Relaxed point defects in BaGa4O7 (P63/m)

Each is one defect in a periodic cell, named by the atoms that it adds and removes. Nearby atoms may have rearranged, and its site needn't be the most stable one. Unless it was free, the lattice is the bulk crystal's, which may come from another functional.

Ga in place of one O atom (Ba8Ga33O55, charge +3), loosely relaxed in r2SCAN:
96
Lattice="10.1609 0 0 5.0804 8.7996 0 0 0 13.7065" pbc="T T T"
Ga 2.543 1.501 0.11
Ga 10.145 5.892 0.077
Ga 7.597 1.53 0.194
Ga 10.011 0.048 0.97
O 4.2 1.599 1.135
O 11.766 2.884 1.108
O 9.42 4.409 1.105
O 6.676 5.94 1.119
O 11.815 5.984 1.11
O 9.217 7.3 1.106
O 6.766 8.779 1.113
O 11.951 8.771 1.147
O 6.653 2.908 1.155
O 4.339 4.49 1.169
O 9.248 1.658 1.317
O 4.213 7.172 1.276
Ga 5.069 0.028 1.578
Ga 7.654 4.396 1.604
Ga 12.664 4.411 1.593
Ga 5.1 5.924 2.591
O 5.048 0.007 3.444
O 12.654 4.435 3.432
O 7.738 4.452 3.434
Ba 5.086 2.848 3.504
Ba 10.195 3.011 3.484
Ba 7.781 7.344 3.486
Ba 12.507 7.353 3.513
Ga 5.07 0.028 5.324
Ga 2.555 4.427 5.287
Ga 7.623 4.43 5.279
O 1.828 0.04 5.63
O 14.28 7.251 5.625
O 9.323 1.548 5.687
O 6.708 2.887 5.73
O 4.342 4.354 5.734
O 11.937 8.787 5.746
O 4.223 1.596 5.757
O 11.783 2.908 5.778
O 9.406 4.387 5.781
O 6.78 6.006 5.751
O 11.823 5.977 5.767
O 9.255 7.28 5.763
Ga 5.109 8.747 5.824
Ga 7.615 1.499 6.736
Ga 5.077 5.857 6.688
Ga 2.566 1.518 6.764
Ga 10.162 5.878 6.796
Ga 12.676 7.339 6.947
Ga 7.655 7.352 6.936
Ga 5.097 2.963 6.967
Ga 10.168 2.983 6.956
O 5.876 7.397 7.769
O 3.279 0.065 7.948
O 8.401 0.063 7.867
O 8.496 2.829 7.95
O 5.859 4.484 7.944
O 3.487 5.959 7.925
O 0.921 1.557 7.964
O 6.008 1.558 7.965
O 3.418 2.872 7.972
O 10.904 4.464 8.006
O 8.533 5.975 7.998
O 11.03 7.26 7.988
Ga 5.073 0.025 8.428
Ga 7.649 4.407 8.421
Ga 12.701 4.444 8.419
Ga 10.13 0.083 8.498
Ba 5.083 5.842 10.176
O 5.055 0.086 10.287
Ba 7.557 1.509 10.262
Ba 2.638 1.568 10.259
O 2.613 4.43 10.279
O 7.634 4.363 10.279
Ba 10.156 5.903 10.271
O 15.008 8.723 10.281
Ga 0.104 0.028 12.024
Ga 5.063 0.025 12.132
Ga 7.646 4.393 12.119
Ga 12.693 4.437 12.119
O 3.275 0.076 12.62
O 6.044 1.515 12.644
O 0.917 1.561 12.617
O 5.831 4.4 12.56
O 10.907 4.467 12.585
O 8.523 5.947 12.62
O 13.611 5.994 12.595
O 5.984 7.25 12.575
O 11.043 7.276 12.593
O 8.48 2.82 12.661
O 3.418 2.895 12.653
O 8.682 0.016 13.014
Ga 5.092 2.926 13.631
Ga 10.159 3 13.636
Ga 5.089 5.842 13.567
Ga 7.638 7.365 13.626
Ga 12.643 7.316 13.67

Ga in place of one O atom (Ba8Ga33O55, charge +5), loosely relaxed in r2SCAN:
96
Lattice="10.1609 0 0 5.0804 8.7996 0 0 0 13.7065" pbc="T T T"
Ga 10.125 2.986 0.044
Ga 2.522 1.524 0.154
Ga 7.6 1.516 0.206
Ga 10.092 5.873 0.178
Ga 15.098 8.774 1.011
O 1.689 0.009 1.148
O 4.195 1.592 1.139
O 9.2 7.319 1.128
O 11.945 8.764 1.123
O 6.649 2.872 1.195
O 6.595 6.025 1.232
O 11.78 6.001 1.18
O 9.257 1.602 1.327
O 11.806 2.952 1.27
O 9.316 4.407 1.321
O 4.423 4.495 1.25
O 4.211 7.11 1.384
Ga 5.073 0.031 1.576
Ga 7.503 4.434 1.647
Ga 12.742 4.499 1.636
Ga 5.06 5.9 2.751
O 6.814 4.747 3.43
O 3.17 4.891 3.434
Ba 7.809 7.423 3.431
O 5.075 0.033 3.463
Ba 4.988 2.715 3.505
Ba 10.212 2.801 3.482
Ba 12.517 7.538 3.471
O 5 7.389 3.995
Ga 7.499 4.423 5.235
Ga 2.663 4.536 5.273
Ga 10.194 8.798 5.345
O 2.018 0.083 5.543
Ga 5.307 8.526 5.47
O 11.865 2.978 5.617
O 9.342 4.34 5.583
O 9.385 1.292 5.677
O 6.73 2.828 5.727
O 9.308 7.232 5.731
O 4.286 1.566 5.822
O 4.428 4.391 5.794
O 11.905 6.044 5.788
O 11.984 8.712 5.838
O 6.782 5.989 5.852
Ga 2.573 1.531 6.725
Ga 10.133 5.821 6.739
Ga 7.644 1.45 6.756
Ga 10.182 2.943 6.842
Ga 7.716 7.37 6.847
Ga 5.163 5.729 6.881
Ga 5.117 2.902 7.005
Ga 12.523 7.345 7.185
O 5.551 7.594 7.235
O 0.947 1.602 7.879
O 8.535 2.807 7.879
O 10.89 4.442 7.879
O 3.489 5.962 7.929
O 3.216 0.025 7.961
O 8.286 0.045 8.034
O 6.006 1.529 8.005
O 3.405 2.875 7.959
O 8.503 5.947 7.957
O 5.876 4.433 8.067
O 10.904 7.214 8.066
Ga 10.079 0.173 8.392
Ga 12.662 4.415 8.433
Ga 5.006 0.033 8.483
Ga 7.701 4.366 8.455
O 5.174 8.706 10.2
O 5.025 0.09 10.321
Ba 2.586 1.543 10.28
Ba 7.526 1.5 10.31
O 7.679 4.337 10.312
O 12.651 4.46 10.296
Ba 5.048 5.808 10.319
Ba 10.101 5.892 10.325
Ga 0.111 0.053 12.008
Ga 5.033 0.024 12.162
Ga 7.643 4.37 12.159
Ga 12.62 4.419 12.155
O 3.243 0.09 12.634
O 5.832 4.414 12.612
O 5.939 7.266 12.636
O 10.989 7.251 12.614
O 6.037 1.512 12.656
O 11.055 1.584 12.7
O 8.48 2.816 12.724
O 3.387 2.917 12.71
O 10.855 4.453 12.722
O 8.474 5.918 12.731
O 13.577 5.951 12.655
O 13.763 8.772 13.001
Ga 5.093 2.915 13.646
Ga 5.07 5.853 13.648
Ga 7.612 7.403 13.646
Ga 12.592 7.299 13.652

Ga in place of one O atom (Ba8Ga33O55, charge -1), loosely relaxed in r2SCAN:
96
Lattice="10.1609 0 0 5.0804 8.7996 0 0 0 13.7065" pbc="T T T"
Ga 2.528 1.511 0.071
Ga 7.636 1.534 0.055
Ga 10.172 5.93 0.067
Ga 5.081 5.962 0.137
O 1.799 0.013 1.027
O 9.285 1.681 0.989
O 6.869 0.039 1.08
O 4.211 1.634 1.104
O 6.684 2.923 1.095
O 11.783 2.944 1.054
O 4.326 4.416 1.085
O 9.404 4.449 1.072
O 6.789 6.022 1.079
O 11.839 6.027 1.113
O 9.267 7.341 1.059
O 14.333 7.389 1.082
Ga 5.089 0.077 1.531
Ga 7.62 4.446 1.556
Ga 12.708 4.46 1.572
Ga 10.179 0.175 1.841
Ba 7.77 7.45 3.31
O 5.098 0.025 3.408
Ba 5.053 2.963 3.39
Ba 10.162 3.023 3.375
O 7.715 4.439 3.409
O 12.627 4.354 3.424
Ba 12.629 7.456 3.355
Ga 5.145 6.189 4.247
Ga 5.153 8.66 4.981
Ga 7.624 4.372 5.246
Ga 5.074 0 5.276
Ga 12.684 4.404 5.274
O 9.338 1.463 5.687
O 4.216 1.57 5.726
O 6.695 2.848 5.718
O 11.784 2.862 5.743
O 9.398 4.343 5.737
O 9.233 7.251 5.719
O 11.939 8.729 5.742
O 4.303 4.371 5.821
O 6.674 5.908 5.759
O 11.807 5.951 5.756
O 6.909 8.773 5.78
O 4.12 7.135 5.932
Ga 7.661 1.421 6.707
Ga 2.535 1.459 6.763
Ga 10.143 5.841 6.757
Ga 5.087 2.894 6.943
Ga 10.16 2.884 6.894
Ga 7.611 7.355 6.924
Ga 5.029 5.822 7.017
Ga 12.671 7.292 6.988
O 6.022 1.512 7.93
O 8.483 2.811 7.917
O 8.519 5.924 7.911
O 3.303 0.022 7.975
O 8.352 0.015 7.973
O 0.921 1.531 7.969
O 3.408 2.81 7.972
O 5.824 4.374 8.023
O 10.881 4.403 7.959
O 5.973 7.211 8.029
O 10.999 7.211 7.97
O 13.57 5.906 8.118
Ga 5.089 0.002 8.425
Ga 7.637 4.383 8.415
Ga 15.231 8.798 8.411
Ga 12.657 4.343 8.468
O 5.123 0.023 10.266
O 10.145 0.023 10.273
Ba 2.536 1.459 10.282
Ba 7.636 1.49 10.264
O 12.638 4.343 10.307
O 7.646 4.449 10.252
Ba 10.165 5.886 10.278
Ba 5.06 5.894 10.359
Ga 5.105 0.043 12.117
Ga 12.692 4.424 12.149
Ga 7.622 4.469 12.109
Ga 10.156 0.057 12.153
O 3.314 0.086 12.548
O 8.35 0.084 12.543
O 0.935 1.603 12.534
O 8.479 2.9 12.518
O 6.006 1.593 12.576
O 3.421 2.867 12.576
O 5.838 4.5 12.59
O 10.898 4.499 12.579
O 3.458 5.964 12.592
O 8.552 6.006 12.551
O 5.944 7.273 12.559
O 11.054 7.277 12.577
Ga 5.082 2.998 13.589
Ga 10.147 2.991 13.572
Ga 7.616 7.402 13.574
Ga 12.733 7.396 13.61

Ga in place of one O atom (Ba8Ga33O55, charge -3), loosely relaxed in r2SCAN:
96
Lattice="10.1609 0 0 5.0804 8.7996 0 0 0 13.7065" pbc="T T T"
Ga 7.634 1.447 0.059
Ga 5.061 5.875 0.08
Ga 10.136 5.886 0.076
O 1.467 -0.001 0.412
O 4.145 1.54 1.021
O 9.268 1.609 1.021
O 11.761 2.934 0.982
O 9.196 7.343 1.011
O 6.611 2.789 1.095
O 4.309 4.354 1.105
O 9.321 4.415 1.11
O 6.767 5.939 1.052
O 11.78 5.99 1.145
O 14.302 7.273 1.061
O 11.929 8.769 1.082
Ga 5.065 0.032 1.562
Ga 7.512 4.314 1.552
Ga 12.678 4.428 1.562
Ga 0.088 0.024 1.744
Ga 1.667 0.544 3.424
Ba 4.901 2.858 3.426
Ba 10.137 3.08 3.422
O 7.395 4.174 3.425
O 12.7 4.433 3.426
Ba 8.328 6.692 3.428
Ba 12.776 7.357 3.425
O 10.324 8.767 3.427
Ga 0.096 0 5.103
Ga 5.066 0.03 5.291
Ga 7.512 4.31 5.298
Ga 12.678 4.425 5.29
O 4.309 4.35 5.746
O 9.322 4.412 5.739
O 11.78 5.987 5.707
O 4.144 1.537 5.831
O 9.275 1.599 5.823
O 6.612 2.786 5.755
O 6.769 5.934 5.802
O 9.196 7.341 5.843
O 14.3 7.264 5.792
O 11.93 8.764 5.769
O 11.764 2.928 5.865
O 6.54 8.796 6.452
Ga 7.639 1.444 6.788
Ga 5.061 5.869 6.774
Ga 10.137 5.882 6.776
Ga 2.485 1.511 6.903
Ga 12.722 7.345 6.94
Ga 5.062 2.905 6.974
Ga 10.102 2.933 6.983
Ga 7.578 7.322 7.073
O 8.43 0.02 7.991
O 6.025 1.531 7.996
O 3.408 2.839 8.03
O 8.423 2.879 7.993
O 5.778 4.398 7.97
O 10.84 4.476 7.97
O 3.404 5.889 7.952
O 8.544 5.945 8.014
O 11.047 7.222 7.958
O 3.323 0.023 8.13
O 5.919 7.063 8.14
O 11.025 1.719 8.214
Ga 7.558 4.436 8.44
Ga 12.624 4.384 8.426
Ga 5.203 8.792 8.358
Ga 10.208 8.791 8.454
Ba 7.78 1.433 10.278
Ba 2.542 1.471 10.28
O 12.593 4.414 10.279
O 7.569 4.458 10.278
Ba 4.96 5.874 10.28
Ba 10.131 5.886 10.279
O 5.127 8.735 10.277
O 10.389 8.727 10.278
Ga 7.556 4.441 12.116
Ga 12.624 4.386 12.132
Ga 10.207 8.793 12.102
Ga 5.198 8.794 12.193
O 11.023 1.718 12.342
O 3.322 0.026 12.43
O 5.919 7.07 12.422
O 3.406 2.842 12.529
O 8.543 5.948 12.543
O 8.427 0.023 12.563
O 6.021 1.535 12.559
O 8.42 2.883 12.562
O 5.776 4.402 12.587
O 10.84 4.481 12.585
O 3.403 5.893 12.605
O 11.048 7.225 12.6
Ga 7.578 7.326 13.487
Ga 5.06 2.91 13.584
Ga 10.1 2.939 13.569
Ga 12.722 7.348 13.619
Ga 2.485 1.513 13.656

Ga in place of one O atom (Ba8Ga33O55, charge +2, atomic moments summing to 0.6 μB), loosely relaxed in r2SCAN:
96
Lattice="10.1609 0 0 5.0804 8.7996 0 0 0 13.7065" pbc="T T T"
Ga 7.621 1.466 0.101
Ga 10.2 5.849 0.092
Ga 5.093 5.914 0.105
O 4.031 1.492 1.141
O 9.313 1.585 1.111
O 1.739 2.819 1.07
O 6.682 2.876 1.105
O 4.354 4.368 1.087
O 9.42 4.371 1.116
O 6.789 6.012 1.098
O 11.84 5.986 1.145
O 9.178 7.279 1.077
O 14.339 7.297 1.122
O 11.938 8.783 1.119
Ga 0.031 0.025 1.649
Ga 7.62 4.412 1.575
Ga 2.578 4.451 1.585
Ga 10.162 8.759 1.586
Ga 2.399 1.426 2.379
O 2.533 4.206 3.405
O 7.586 4.39 3.435
O 10.144 8.789 3.419
Ba 5.168 2.961 3.503
Ba 10.013 2.977 3.534
Ba 7.625 7.185 3.547
Ba 12.684 7.35 3.482
O 15.04 8.772 3.467
Ga 2.53 4.363 5.273
Ga 7.592 4.392 5.325
Ga 10.142 8.796 5.285
Ga 15.22 8.795 5.306
O 4.209 1.57 5.739
O 4.32 4.361 5.732
O 11.826 5.94 5.711
O 9.226 7.257 5.742
O 6.856 8.741 5.738
O 11.932 8.76 5.749
O 9.279 1.563 5.773
O 6.687 2.852 5.754
O 11.738 2.856 5.753
O 9.381 4.365 5.752
O 6.733 5.957 5.759
O 14.302 7.259 5.768
Ga 2.525 1.458 6.721
Ga 7.61 1.454 6.779
Ga 5.057 5.859 6.771
Ga 10.156 5.861 6.75
Ga 12.694 7.324 6.942
Ga 5.066 2.926 6.959
Ga 10.15 2.923 6.973
Ga 7.609 7.33 6.971
O 3.292 0.034 7.951
O 8.346 0.024 7.984
O 0.916 1.513 7.965
O 5.993 1.53 7.976
O 3.383 2.831 7.95
O 8.477 2.823 7.979
O 5.815 4.427 7.962
O 10.896 4.431 7.958
O 3.455 5.934 7.967
O 8.536 5.932 7.967
O 5.937 7.226 7.978
O 11.021 7.215 7.952
Ga 7.61 4.395 8.412
Ga 12.689 4.407 8.402
Ga 10.163 8.785 8.412
Ga 15.217 8.788 8.425
Ba 2.531 1.464 10.134
Ba 7.608 1.459 10.247
Ba 5.087 5.869 10.24
Ba 10.164 5.854 10.227
O 7.602 4.384 10.26
O 12.667 4.431 10.257
O 5.083 8.79 10.287
O 10.139 8.781 10.278
Ga 10.138 0.007 12.12
Ga 7.64 4.371 12.08
Ga 12.715 4.471 12.078
Ga 10.186 8.782 12.107
O 3.51 2.908 12.477
O 8.608 5.884 12.54
O 3.277 0.01 12.601
O 8.361 0.049 12.607
O 0.927 1.54 12.593
O 8.486 2.816 12.593
O 5.873 4.5 12.596
O 3.487 5.971 12.608
O 11.033 7.225 12.623
O 5.959 1.532 12.651
O 10.962 4.403 12.657
O 5.987 7.304 12.668
Ga 2.617 1.589 13.419
Ga 7.696 7.207 13.499
Ga 10.124 2.931 13.627
Ga 5.146 3.023 13.578
Ga 12.715 7.356 13.634

Ga in place of one O atom (Ba8Ga33O55, charge +4, atomic moments summing to 0.7 μB), loosely relaxed in r2SCAN:
96
Lattice="10.1609 0 0 5.0804 8.7996 0 0 0 13.7065" pbc="T T T"
Ga 2.52 1.491 0.15
Ga 10.121 5.865 0.126
Ga 7.634 1.443 0.154
O 6.663 2.848 1.144
O 11.818 5.989 1.1
O 9.223 7.297 1.134
O 11.951 8.734 1.126
O 4.202 1.605 1.161
O 11.753 2.871 1.172
O 9.406 4.368 1.17
O 4.245 7.191 1.242
O 6.859 8.764 1.21
O 9.279 1.541 1.27
O 4.326 4.525 1.26
O 6.62 5.915 1.273
Ga 5.078 0.037 1.583
Ga 7.633 4.329 1.632
Ga 12.632 4.418 1.626
Ga 0.011 0.012 1.711
Ga 5.072 5.956 2.462
O 5.119 0.032 3.469
Ba 5.08 2.816 3.512
Ba 10.167 3.003 3.498
O 7.619 4.373 3.467
O 12.642 4.512 3.471
Ba 7.868 7.326 3.455
Ba 12.475 7.388 3.47
O 5.032 8.246 3.594
Ga 5.13 0.036 5.345
Ga 7.632 4.391 5.304
Ga 12.701 4.45 5.316
Ga 0.247 0.023 5.38
O 2.058 0.093 5.55
O 4.351 4.435 5.731
O 6.771 5.984 5.738
O 9.346 1.467 5.77
O 4.288 1.604 5.811
O 6.719 2.869 5.811
O 11.794 2.914 5.783
O 9.423 4.37 5.785
O 9.335 7.258 5.756
O 12.009 8.719 5.834
O 11.908 6.036 5.864
Ga 2.585 1.528 6.781
Ga 7.628 1.467 6.808
Ga 5.14 5.753 6.803
Ga 10.145 5.854 6.83
Ga 7.692 7.383 6.789
Ga 5.113 2.922 7.009
Ga 10.184 2.954 6.981
O 5.451 7.642 7.066
Ga 12.533 7.353 7.204
O 3.198 0.017 7.958
O 5.981 1.532 8.021
O 0.936 1.553 7.964
O 8.509 2.817 7.986
O 3.424 2.882 7.981
O 5.857 4.483 8.018
O 10.9 4.469 8.014
O 3.51 5.979 7.953
O 8.442 5.988 7.962
O 8.266 0.051 8.069
O 10.909 7.233 8.1
Ga 10.065 0.107 8.424
Ga 4.981 0.042 8.496
Ga 7.668 4.39 8.475
Ga 12.695 4.431 8.465
O 5.187 8.633 10.238
O 4.965 0.069 10.323
Ba 2.523 1.505 10.315
Ba 7.533 1.473 10.341
O 2.568 4.445 10.305
O 7.617 4.387 10.322
Ba 5.067 5.816 10.296
Ba 10.093 5.883 10.338
Ga 0.008 0.006 12.114
Ga 12.646 4.405 12.147
Ga 5.027 0.011 12.156
Ga 7.634 4.364 12.168
O 0.9 1.529 12.648
O 6.011 1.5 12.642
O 5.818 4.39 12.613
O 10.867 4.433 12.629
O 13.585 5.958 12.594
O 5.959 7.241 12.636
O 10.964 7.23 12.591
O 8.409 -0.001 12.673
O 3.248 0.081 12.655
O 8.478 2.801 12.682
O 3.396 2.898 12.711
O 8.458 5.919 12.725
Ga 5.102 2.874 13.633
Ga 5.054 5.848 13.559
Ga 12.609 7.331 13.587
Ga 10.154 2.932 13.669
Ga 7.618 7.401 13.654

Ga in place of one O atom (Ba8Ga33O55, charge -2, atomic moments summing to 0.5 μB), loosely relaxed in r2SCAN:
96
Lattice="10.1609 0 0 5.0804 8.7996 0 0 0 13.7065" pbc="T T T"
Ga 7.63 1.449 0.063
Ga 5.062 5.871 0.083
Ga 10.139 5.889 0.08
O 6.56 8.79 0.429
O 4.144 1.543 1.033
O 9.265 1.608 1.042
O 11.759 2.913 1.005
O 9.197 7.342 1.02
O 6.614 2.792 1.108
O 4.305 4.355 1.116
O 9.333 4.425 1.143
O 6.762 5.945 1.073
O 14.303 7.268 1.08
O 11.934 8.77 1.092
O 11.778 5.988 1.158
Ga 7.515 4.317 1.546
Ga 5.068 0.034 1.559
Ga 12.672 4.419 1.564
Ga 0.06 0.022 1.694
Ga 1.647 0.503 3.427
Ba 4.925 2.867 3.425
Ba 10.11 3.015 3.425
O 7.452 4.186 3.425
O 12.668 4.412 3.426
Ba 8.285 6.724 3.424
Ba 12.764 7.36 3.424
O 10.305 8.738 3.425
Ga 0.059 0.022 5.157
Ga 5.067 0.034 5.292
Ga 7.514 4.317 5.305
Ga 12.671 4.419 5.287
O 6.613 2.792 5.742
O 4.305 4.355 5.735
O 9.331 4.426 5.709
O 11.778 5.989 5.693
O 4.142 1.543 5.818
O 9.265 1.609 5.808
O 11.758 2.913 5.846
O 6.762 5.945 5.778
O 9.195 7.343 5.832
O 14.303 7.268 5.771
O 11.933 8.77 5.758
O 6.553 8.791 6.43
Ga 7.63 1.449 6.788
Ga 5.062 5.871 6.768
Ga 10.138 5.889 6.771
Ga 2.489 1.508 6.903
Ga 12.718 7.348 6.933
Ga 5.059 2.911 6.965
Ga 10.11 2.938 6.979
Ga 7.581 7.322 7.075
O 3.406 5.896 7.935
O 11.044 7.227 7.947
O 8.433 0.025 7.972
O 6.021 1.536 7.988
O 3.407 2.848 8.021
O 8.427 2.884 7.968
O 5.786 4.404 7.953
O 10.848 4.477 7.955
O 8.544 5.937 8.002
O 3.322 0.028 8.121
O 5.922 7.067 8.133
O 11.029 1.712 8.199
Ga 7.56 4.431 8.443
Ga 12.629 4.393 8.426
Ga 5.2 8.789 8.365
Ga 10.208 8.796 8.456
Ba 7.781 1.431 10.278
Ba 2.542 1.481 10.281
O 7.579 4.432 10.278
O 12.596 4.433 10.279
Ba 4.962 5.87 10.28
Ba 10.136 5.887 10.28
O 5.118 8.738 10.277
O 10.397 8.724 10.278
Ga 7.56 4.432 12.114
Ga 12.63 4.393 12.132
Ga 10.209 8.796 12.1
Ga 5.197 8.789 12.187
O 3.324 0.027 12.437
O 11.029 1.708 12.36
O 5.923 7.07 12.425
O 3.407 2.848 12.537
O 8.432 0.025 12.583
O 6.021 1.536 12.569
O 8.428 2.884 12.59
O 5.786 4.404 12.604
O 10.849 4.476 12.603
O 3.406 5.897 12.622
O 8.544 5.937 12.555
O 11.045 7.227 12.61
Ga 7.582 7.322 13.484
Ga 5.06 2.911 13.592
Ga 10.111 2.938 13.579
Ga 12.718 7.348 13.624
Ga 2.49 1.507 13.655

Ga in place of one Ba atom (Ba7Ga33O56, charge +1), loosely relaxed in r2SCAN:
96
Lattice="10.1609 0 0 5.0804 8.7996 0 0 0 13.7065" pbc="T T T"
Ga 2.564 1.423 0.071
Ga 7.631 1.456 0.108
Ga 5.059 5.854 0.148
Ga 10.205 5.88 0.1
O 4.237 1.534 1.105
O 9.281 1.569 1.122
O 1.647 2.788 1.089
O 11.852 5.997 1.12
O 9.245 7.227 1.137
O 14.336 7.308 1.067
O 6.882 8.744 1.095
O 11.959 8.756 1.098
O 6.698 2.865 1.178
O 6.757 5.916 1.169
O 4.24 4.362 1.259
O 9.565 4.378 1.414
Ga 7.673 4.368 1.543
Ga 10.183 0.052 1.618
Ga 12.566 4.364 1.576
Ga 10.179 8.76 1.567
O 5.117 0.01 3.423
Ba 5.096 2.798 3.419
Ga 9.951 4.294 3.42
O 11.836 4.434 3.421
O 8.036 4.453 3.419
Ba 7.584 7.411 3.422
Ba 12.768 7.4 3.421
O 5.102 8.516 3.422
Ga 10.183 0.054 5.226
Ga 7.675 4.368 5.297
Ga 12.566 4.364 5.265
Ga 10.177 8.762 5.279
O 9.566 4.379 5.429
O 4.241 4.363 5.584
O 4.236 1.537 5.74
O 9.281 1.569 5.723
O 6.698 2.866 5.664
O 6.76 5.916 5.675
O 11.853 5.998 5.721
O 9.243 7.229 5.708
O 11.959 8.757 5.746
O 1.649 2.79 5.755
O 14.336 7.31 5.778
O 6.882 8.745 5.751
Ga 7.63 1.456 6.737
Ga 5.061 5.857 6.694
Ga 10.205 5.881 6.74
Ga 2.563 1.425 6.777
Ga 5.07 2.918 6.899
Ga 10.205 2.861 6.868
Ga 7.619 7.308 6.918
Ga 12.729 7.337 6.952
O 8.495 2.89 7.84
O 6.03 1.549 7.941
O 5.807 4.42 7.877
O 10.9 4.407 7.866
O 3.462 5.892 7.936
O 8.553 5.859 7.853
O 5.969 7.176 7.95
O 8.376 0.037 7.987
O 0.931 1.499 7.974
O 3.425 2.819 7.96
O 11.037 7.223 7.962
O 8.4 8.793 7.959
Ga 5.114 0.01 8.424
Ga 7.581 4.389 8.411
Ga 12.681 4.371 8.412
Ga 5.1 8.748 8.416
O 5.134 0.013 10.276
Ba 2.539 1.42 10.275
Ba 7.675 1.449 10.276
O 7.58 4.395 10.275
O 12.595 4.394 10.275
Ba 5.037 5.854 10.276
Ba 10.148 5.857 10.276
O 5.109 8.72 10.277
Ga 5.114 0.01 12.128
Ga 7.58 4.388 12.139
Ga 12.68 4.369 12.137
Ga 5.1 8.748 12.137
O 8.376 0.037 12.563
O 0.933 1.498 12.577
O 6.03 1.548 12.611
O 3.423 2.817 12.59
O 3.461 5.89 12.613
O 5.969 7.176 12.602
O 11.038 7.222 12.587
O 8.4 8.791 12.593
O 8.495 2.889 12.708
O 5.806 4.419 12.672
O 10.9 4.405 12.684
O 8.552 5.859 12.697
Ga 5.069 2.917 13.65
Ga 7.619 7.306 13.635
Ga 12.73 7.337 13.597
Ga 10.205 2.859 13.681

Ga in place of one Ba atom (Ba7Ga33O56, charge -1), relaxed in r2SCAN:
96
Lattice="10.1609 0 0 5.0804 8.7996 0 0 0 13.7065" pbc="T T T"
Ga 2.542 1.46 0.094
Ga 7.614 1.469 0.095
Ga 5.081 5.867 0.056
Ga 10.167 5.871 0.094
O 4.317 4.363 1.047
O 6.766 5.956 1.046
O 14.322 7.281 1.047
O 4.211 1.566 1.104
O 9.322 1.584 1.137
O 6.701 2.865 1.099
O 11.75 2.882 1.137
O 9.412 4.335 1.137
O 11.832 5.964 1.099
O 9.24 7.264 1.104
O 6.869 8.77 1.099
O 11.951 8.77 1.104
Ga 5.08 -0.001 1.587
Ga 7.608 4.397 1.607
Ga 12.707 4.413 1.607
Ga 5.089 8.791 1.608
Ga 10.165 2.941 2.812
O 7.361 4.549 3.416
O 2.799 4.55 3.416
O 5.084 8.501 3.416
O 10.158 8.796 3.427
Ba 5.07 2.962 3.456
Ba 7.6 7.307 3.456
Ba 12.736 7.331 3.455
Ga 10.17 0.047 5.228
Ga 7.658 4.369 5.228
Ga 12.657 4.383 5.229
Ga 5.08 -0.001 5.276
O 6.698 2.866 5.741
O 11.835 5.967 5.74
O 6.871 8.767 5.742
O 9.274 1.544 5.764
O 4.223 1.564 5.753
O 11.807 2.86 5.765
O 4.293 4.359 5.789
O 9.401 4.396 5.765
O 6.78 5.938 5.79
O 9.235 7.275 5.754
O 14.33 7.302 5.789
O 11.944 8.76 5.753
Ga 5.081 5.867 6.749
Ga 2.541 1.469 6.758
Ga 7.622 1.465 6.757
Ga 10.159 5.866 6.757
Ga 5.08 2.941 6.947
Ga 10.161 2.933 6.851
Ga 7.614 7.329 6.947
Ga 12.708 7.329 6.947
O 3.288 0.034 7.968
O 8.344 0.029 8
O 0.919 1.541 7.957
O 6.006 1.536 7.967
O 3.424 2.812 8.001
O 8.496 2.834 7.957
O 5.834 4.432 7.983
O 10.907 4.425 7.956
O 3.461 5.931 7.983
O 8.554 5.959 8.001
O 5.946 7.236 7.984
O 11.029 7.23 7.967
Ga 5.081 0.001 8.416
Ga 10.148 0.013 8.404
Ga 2.536 4.384 8.404
Ga 7.637 4.405 8.403
Ba 5.08 5.869 10.239
O 5.08 0.001 10.275
O 10.152 0.024 10.273
Ba 2.523 1.461 10.253
Ba 7.623 1.482 10.253
O 7.644 4.395 10.273
O 12.683 4.382 10.273
Ba 10.174 5.857 10.253
Ga 5.081 0.001 12.124
Ga 2.548 4.402 12.12
Ga 7.615 4.407 12.12
Ga 5.077 8.792 12.12
O 3.291 0.03 12.591
O 8.371 0.055 12.596
O 0.923 1.53 12.599
O 6.001 1.536 12.591
O 3.388 2.822 12.597
O 8.484 2.836 12.599
O 5.82 4.422 12.557
O 10.915 4.435 12.6
O 3.46 5.948 12.558
O 8.563 5.923 12.596
O 5.961 7.23 12.557
O 11.031 7.235 12.591
Ga 5.076 2.934 13.607
Ga 10.161 2.933 13.56
Ga 7.622 7.329 13.607
Ga 12.704 7.337 13.607
